Relaxed crystal structures

ZrMo2O7 (Cmmm), relaxed in r2SCAN+rVV10:
{"group": "Cmmm", "cell": {"a": 3.595, "b": 18.618, "c": 3.844}, "sites": [["Zr", "2a", 0, 0, 0], ["Mo", "4i", 0, 0.3275, 0], ["O", "2d", 0, 0, 0.5], ["O", "4i", 0, 0.2075, 0], ["O", "4i", 0, 0.4289, 0], ["O", "4j", 0, 0.3266, 0.5]]}

ZrMo2O7 (C2/c), relaxed in r2SCAN+rVV10:
{"group": "C2/c", "cell": {"a": 17.89, "b": 4.834, "c": 5.519, "beta": 92.98}, "sites": [["Zr", "4c", 0.25, 0.25, 0], ["Mo", "8f", 0.4014, 0.252, 0.7009], ["O", "8f", 0.2944, 0.5846, 0.1934], ["O", "8f", 0.3572, 0.0516, 0.0003], ["O", "8f", 0.4217, 0.5395, 0.9342], ["O", "4e", 0, 0.3699, 0.25]]}

ZrMo2O7 (P21/c), relaxed in r2SCAN+rVV10:
{"group": "P2_1/c", "cell": {"a": 17.412, "b": 4.979, "c": 5.373, "beta": 95.7}, "sites": [["Zr", "4e", 0.0685, 0.9722, 0.2572], ["Mo", "4e", 0.2278, 0.0048, 0.9543], ["Mo", "4e", 0.4316, -0.0147, 0.1053], ["O", "4e", 0.0156, 0.2452, 0.4787], ["O", "4e", 0.1208, 0.6573, 0.4348], ["O", "4e", 0.1774, 0.1922, 0.2579], ["O", "4e", 0.2468, 0.7016, 0.1875], ["O", "4e", 0.324, 0.1234, 0.0382], ["O", "4e", 0.4053, 0.7045, 0.8912], ["O", "4e", 0.4657, 0.1991, 0.8024]]}

ZrMo2O7 (Pnna), relaxed in r2SCAN+rVV10:
{"group": "Pnna", "cell": {"a": 5.553, "b": 17.858, "c": 4.775}, "sites": [["Zr", "4d", 0.0628, 0.25, 0.25], ["Mo", "8e", 0.7348, 0.4018, 0.253], ["O", "8e", 0.2609, 0.3, 0.5487], ["O", "8e", 0.0109, 0.3521, 0.0205], ["O", "8e", 0.9813, 0.4253, 0.5141], ["O", "4c", 0.25, 0, 0.6164]]}

ZrMo2O7 (P21/c), relaxed in r2SCAN+rVV10:
{"group": "P2_1/c", "cell": {"a": 35.017, "b": 5.01, "c": 5.367, "beta": 96}, "sites": [["Zr", "4e", 0.0404, 0.0351, 0.8609], ["Zr", "4e", 0.108, 0.9692, 0.3871], ["Mo", "4e", 0.1872, 0.0049, 0.08], ["Mo", "4e", 0.2905, -0.0009, 0.2385], ["Mo", "4e", 0.3934, 0.0003, 0.3673], ["Mo", "4e", 0.4684, 0.0091, 0.0842], ["O", "4e", 0.0083, 0.2997, 0.643], ["O", "4e", 0.0663, 0.7448, 0.6503], ["O", "4e", 0.0811, 0.2381, 0.6124], ["O", "4e", 0.1337, 0.6533, 0.5621], ["O", "4e", 0.1624, 0.1906, 0.3884], ["O", "4e", 0.1959, 0.6966, 0.3112], ["O", "4e", 0.2346, 0.1116, 0.1745], ["O", "4e", 0.28, 0.7127, 1.0151], ["O", "4e", 0.2999, 0.2869, 0.4574], ["O", "4e", 0.3447, 0.8949, 0.2912], ["O", "4e", 0.3848, 0.3007, 0.1384], ["O", "4e", 0.4151, 0.8156, 0.0538], ["O", "4e", 0.4487, 0.3231, 0.8919], ["O", "4e", 0.4835, 0.6991, 0.2965]]}

ZrMo2O7 (P-1), relaxed in r2SCAN+rVV10:
{"group": "P-1", "cell": {"a": 17.76, "b": 5.109, "c": 5.316, "alpha": 90.02, "beta": 86.86, "gamma": 84.82}, "sites": [["Zr", "2i", 0.0651, 0.9528, 0.2249], ["Zr", "2i", 0.0678, 0.5019, 0.7233], ["Mo", "2i", 0.2195, 0.9174, 0.8416], ["Mo", "2i", 0.2187, 0.4204, 0.337], ["Mo", "2i", 0.4199, 0.9092, 0.8895], ["Mo", "2i", 0.4236, 0.3949, 0.3823], ["O", "2i", 0.0148, 0.24, 0.4762], ["O", "2i", 0.0154, 0.2523, 0.9749], ["O", "2i", 0.117, 0.6159, 0.3636], ["O", "2i", 0.114, 0.8193, 0.8615], ["O", "2i", 0.1718, 0.1269, 0.1716], ["O", "2i", 0.1731, 0.265, 0.6715], ["O", "2i", 0.2385, 0.6244, 0.0481], ["O", "2i", 0.2385, 0.7439, 0.5542], ["O", "2i", 0.3182, 0.015, 0.8907], ["O", "2i", 0.3204, 0.3351, 0.3806], ["O", "2i", 0.457, 0.1692, 0.0944], ["O", "2i", 0.452, 0.6145, 0.6681], ["O", "2i", 0.436, 0.119, 0.6066], ["O", "2i", 0.4085, 0.6847, 0.169]]}

ZrMo2O7 (P21/c), relaxed in r2SCAN+rVV10:
{"group": "P2_1/c", "cell": {"a": 17.713, "b": 4.813, "c": 5.594, "beta": 90.57}, "sites": [["Zr", "4e", 0.2186, -0.0061, 0.6013], ["Mo", "4e", 0.0638, 0.0138, 0.9025], ["Mo", "4e", 0.3732, -0.0037, 0.2739], ["O", "4e", 0.0301, 0.7175, 0.6777], ["O", "4e", 0.106, 0.3, 0.1037], ["O", "4e", 0.1635, 0.6813, 0.3973], ["O", "4e", 0.2546, 0.3294, 0.7906], ["O", "4e", 0.3203, 0.7777, 0.5517], ["O", "4e", 0.3888, 0.2738, 0.5127], ["O", "4e", 0.4551, 0.8277, 0.2964]]}

ZrMo2O7 (P21/c), no spin, relaxed in r2SCAN+rVV10:
{"group": "P2_1/n", "cell": {"a": 17.753, "b": 4.85, "c": 5.381, "beta": 85.25}, "sites": [["Zr", "4e", 0.0846, 0.3363, 0.3685], ["Mo", "4e", 0.2438, 0.2803, 1.0074], ["Mo", "4e", 0.3997, 0.2909, 0.6524], ["O", "4e", 0.28, 0.5791, 0.1992], ["O", "4e", 0.2052, 0.9445, 0.812], ["O", "4e", 0.343, 0.098, -0.0247], ["O", "4e", 0.1463, 0.4677, 1.0132], ["O", "4e", 0.4251, 0.5604, 0.8705], ["O", "4e", 0.0743, 0.9612, 0.1299], ["O", "4e", 0.4784, 0.0673, 0.7784]]}

ZrMo2O7 (P21), relaxed in r2SCAN+rVV10:
{"group": "P2_1", "cell": {"a": 17.428, "b": 4.872, "c": 5.554, "beta": 88.66}, "sites": [["Zr", "2a", 0.2141, 0.508, 0.304], ["Zr", "2a", 0.4234, 0.9109, 0.9237], ["Mo", "2a", 0.0628, 0.0067, 0.1414], ["Mo", "2a", 0.0634, 0.4836, 0.6467], ["Mo", "2a", 0.2209, 0.9898, 0.8089], ["Mo", "2a", 0.4162, 0.435, 0.4259], ["O", "2a", 0.0316, 0.7046, 0.9334], ["O", "2a", 0.0324, 0.7869, 0.4324], ["O", "2a", 0.1061, 0.3066, 0.336], ["O", "2a", 0.1057, 0.1802, 0.8327], ["O", "2a", 0.1676, 0.8191, 0.1206], ["O", "2a", 0.1686, 0.6854, 0.6447], ["O", "2a", 0.2405, 0.2743, 0.0149], ["O", "2a", 0.2403, 0.163, 0.5375], ["O", "2a", 0.3083, 0.8065, 0.8642], ["O", "2a", 0.3281, 0.6125, 0.3687], ["O", "2a", 0.3999, 0.1505, 0.2161], ["O", "2a", 0.3951, 0.2598, 0.695], ["O", "2a", 0.4703, 0.6051, 0.1147], ["O", "2a", 0.4666, 0.739, 0.5837]]}

ZrMo2O7 (Pc), relaxed in r2SCAN+rVV10:
{"group": "Pc", "cell": {"a": 34.609, "b": 5.049, "c": 5.407, "beta": 95.47}, "sites": [["Zr", "2a", 0.0403, 0.7854, 0.864], ["Zr", "2a", 0.959, 0.7143, 0.1493], ["Zr", "2a", 0.1082, 0.7195, 0.3844], ["Zr", "2a", 0.8914, 0.7815, 0.6257], ["Mo", "2a", 0.1876, 0.7551, 0.0611], ["Mo", "2a", 0.2923, 0.7498, 0.2954], ["Mo", "2a", 0.3989, 0.7706, 0.2857], ["Mo", "2a", 0.5057, 0.7281, 0.3864], ["Mo", "2a", 0.609, 0.7716, 0.5393], ["Mo", "2a", 0.6744, 0.7397, 0.3565], ["Mo", "2a", 0.7489, 0.7601, 0.0827], ["Mo", "2a", 0.8124, 0.7389, 0.9107], ["O", "2a", 0.0084, 0.0541, 0.6526], ["O", "2a", 0.9911, 0.4463, 0.3614], ["O", "2a", 0.0663, 0.4954, 0.6524], ["O", "2a", 0.9332, 0.002, 0.3641], ["O", "2a", 0.0815, 0.9882, 0.6105], ["O", "2a", 0.918, 0.5093, 0.4008], ["O", "2a", 0.1342, 0.4053, 0.5594], ["O", "2a", 0.8642, 0.0852, 0.4452], ["O", "2a", 0.1622, 0.9458, 0.3773], ["O", "2a", 0.1963, 0.4424, 0.2945], ["O", "2a", 0.2344, 0.8633, 0.17], ["O", "2a", 0.2757, 0.4494, 0.0285], ["O", "2a", 0.2987, 0.0541, 0.4503], ["O", "2a", 0.3406, 0.6429, 0.2905], ["O", "2a", 0.3825, 0.0522, 0.1119], ["O", "2a", 0.4049, 0.4567, 0.5488], ["O", "2a", 0.4476, 0.8565, 0.3747], ["O", "2a", 0.4892, 0.4485, 0.208], ["O", "2a", 0.5128, 0.0397, 0.6542], ["O", "2a", 0.5548, 0.6321, 0.4717], ["O", "2a", 0.5948, 0.0497, 0.3347], ["O", "2a", 0.6262, 0.5456, 0.2522], ["O", "2a", 0.6603, 0.0466, 0.1396], ["O", "2a", 0.696, 0.4351, 0.5538], ["O", "2a", 0.7279, 0.0671, 0.8847], ["O", "2a", 0.7648, 0.4602, 0.3034], ["O", "2a", 0.7972, 0.0371, 0.6907], ["O", "2a", 0.8373, 0.4405, 0.1201]]}

ZrMo2O7 (P-1), relaxed in r2SCAN+rVV10:
{"group": "P-1", "cell": {"a": 17.363, "b": 4.876, "c": 5.563, "alpha": 90.83, "beta": 88.7, "gamma": 92.6}, "sites": [["Zr", "2i", 0.2151, 0.557, 0.0574], ["Zr", "2i", 0.4244, 0.9629, 0.6728], ["Mo", "2i", 0.0627, 0.0236, 0.8912], ["Mo", "2i", 0.064, 0.5001, 0.3975], ["Mo", "2i", 0.2213, 0.0374, 0.5595], ["Mo", "2i", 0.4168, 0.4818, 0.1656], ["O", "2i", 0.0311, 0.7144, 0.6842], ["O", "2i", 0.0332, 0.7967, 0.1815], ["O", "2i", 0.1073, 0.3306, 0.086], ["O", "2i", 0.1056, 0.204, 0.584], ["O", "2i", 0.1685, 0.8537, 0.8705], ["O", "2i", 0.1688, 0.7192, 0.3949], ["O", "2i", 0.2418, 0.3221, 0.7673], ["O", "2i", 0.2405, 0.2096, 0.2889], ["O", "2i", 0.3083, 0.8613, 0.6102], ["O", "2i", 0.3308, 0.6668, 0.1159], ["O", "2i", 0.3935, 0.1976, 0.9677], ["O", "2i", 0.3992, 0.3213, 0.4423], ["O", "2i", 0.47, 0.6623, 0.8576], ["O", "2i", 0.4688, 0.8146, 0.3401]]}

ZrMo2O7 (P-1), relaxed in r2SCAN+rVV10:
{"group": "P-1", "cell": {"a": 34.423, "b": 4.983, "c": 5.487, "alpha": 90, "beta": 92.11, "gamma": 89.69}, "sites": [["Zr", "2i", 0.0337, 0.9695, 0.2409], ["Zr", "2i", 0.0344, 0.5316, 0.7466], ["Zr", "2i", 0.1127, 0.4694, 0.42], ["Zr", "2i", 0.3239, -0.0064, 0.1533], ["Mo", "2i", 0.117, -0.005, 0.9272], ["Mo", "2i", 0.2187, 0.0534, 0.1233], ["Mo", "2i", 0.2154, 0.5321, 0.6195], ["Mo", "2i", 0.3185, 0.5107, 0.6477], ["Mo", "2i", 0.3988, 0.0145, 0.8378], ["Mo", "2i", 0.3994, 0.4925, 0.3463], ["Mo", "2i", 0.4629, 0.9926, 0.6502], ["Mo", "2i", 0.4625, 0.5104, 0.1488], ["O", "2i", 0.0091, 0.247, 0.4745], ["O", "2i", 0.0075, 0.2564, 0.9758], ["O", "2i", 0.0614, 0.671, 0.4242], ["O", "2i", 0.0615, 0.8407, 0.9129], ["O", "2i", 0.087, 0.1767, 0.2227], ["O", "2i", 0.089, 0.3158, 0.7457], ["O", "2i", 0.1266, 0.7148, 0.128], ["O", "2i", 0.127, 0.8475, 0.649], ["O", "2i", 0.1625, 0.1642, 1.0217], ["O", "2i", 0.1687, 0.3979, 0.5344], ["O", "2i", 0.2042, 0.7598, 0.847], ["O", "2i", 0.2032, 0.8482, 0.3574], ["O", "2i", 0.2305, 0.3512, 0.278], ["O", "2i", 0.2319, 0.2566, 0.7903], ["O", "2i", 0.2664, 0.9063, 0.0944], ["O", "2i", 0.2719, 0.6675, 0.5932], ["O", "2i", 0.3114, 0.3414, 0.9225], ["O", "2i", 0.3103, 0.2268, 0.4448], ["O", "2i", 0.3451, 0.8193, 0.8203], ["O", "2i", 0.3456, 0.6775, 0.3484], ["O", "2i", 0.3786, 0.3184, 0.6495], ["O", "2i", 0.3784, 0.1909, 0.147], ["O", "2i", 0.414, 0.7095, 0.0561], ["O", "2i", 0.415, 0.7949, 0.5557], ["O", "2i", 0.4475, 0.2947, 0.4351], ["O", "2i", 0.4472, 0.2081, 0.9348], ["O", "2i", 0.4841, 0.6869, 0.8427], ["O", "2i", 0.4841, 0.8146, 0.342]]}
